Relaxed structures: F-43m ZnS(110) on Pm-3m SrTiO3(110)

1 cell of ZnS(110) on 1 of SrTiO3(110), with [1-10] along [001]; the film is strained by +2.8% and +2.8% in the plane and −1.8% along its normal. The learned potential PET-MAD placed the film on the substrate, for up to three pairs of terminations. DFT then relaxed up to 6 Å on each side of the interface, with the rest of the substrate held and the rest of the film rigid, and the same atoms of each slab alone.

The interface (21 O, 10 S, 7 Sr, 7 Ti and 10 Zn atoms), relaxed in r2SCAN+rVV10:
55
Lattice="3.902 0 0 0 5.5182 0 0 0 50.4" pbc="T T F"
O 1.954 4.438 6.584
O 0.002 2.602 7.49
Ti 1.952 3.034 7.613
Sr 0.001 0.075 7.666
O 1.952 1.203 8.903
O 1.95 3.964 9.163
Ti 1.953 0.065 10.39
Sr 0.001 2.793 10.437
O 0 5.502 10.398
O 1.951 1.38 11.783
O 1.951 4.139 11.783
Sr 0 0 13.163
O 0 2.759 13.163
Ti 1.951 2.759 13.163
O 1.951 1.38 14.542
O 1.951 4.139 14.542
O 0 0 15.922
Ti 1.951 0 15.922
Sr 0 2.759 15.922
O 1.951 1.38 17.301
O 1.951 4.139 17.301
Sr 0 0 18.681
O 0 2.759 18.681
Ti 1.951 2.759 18.681
O 1.952 4.187 19.974
O 1.951 1.432 20.165
Sr 0 2.785 21.318
O 0.001 5.498 21.416
Ti 1.952 0.006 21.482
O 1.951 3.84 22.553
O 1.954 0.923 23.141
O 0.002 2.582 23.911
Ti 1.945 2.744 23.979
Sr 0.002 5.346 24.438
O 1.96 3.945 25.347
S 0.042 1.56 26.914
Zn 1.993 2.898 27.066
Zn 0.048 0.204 28.795
S 1.998 4.38 28.828
S 0.05 1.607 30.678
Zn 2.001 2.942 30.685
Zn 0.053 0.189 32.543
S 2.003 4.366 32.542
S 0.052 1.607 34.407
Zn 2.004 2.948 34.408
Zn 0.053 0.189 36.273
S 2.003 4.366 36.272
S 0.052 1.607 38.137
Zn 2.004 2.948 38.138
Zn 0.053 0.184 39.978
S 2.003 4.352 40.016
S 0.052 1.604 41.865
Zn 2.004 2.942 41.934
Zn 0.049 5.323 43.277
S 2.001 4.296 43.809

The strained slab of F-43m ZnS(110) alone (10 S and 10 Zn atoms), relaxed in r2SCAN+rVV10:
20
Lattice="3.902 0 0 0 5.5182 0 0 0 30.24" pbc="T T F"
S 0.056 1.527 6.649
Zn 2.007 2.553 7.182
Zn 0.061 0.174 8.526
S 2.01 4.353 8.601
S 0.059 1.581 10.447
Zn 2.012 2.929 10.483
Zn 0.061 0.182 12.324
S 2.011 4.358 12.323
S 0.06 1.599 14.188
Zn 2.012 2.941 14.189
Zn 0.061 0.182 16.054
S 2.011 4.358 16.053
S 0.06 1.599 17.918
Zn 2.012 2.941 17.919
Zn 0.061 0.177 19.76
S 2.011 4.345 19.797
S 0.059 1.597 21.647
Zn 2.012 2.934 21.715
Zn 0.056 5.316 23.058
S 2.009 4.288 23.591
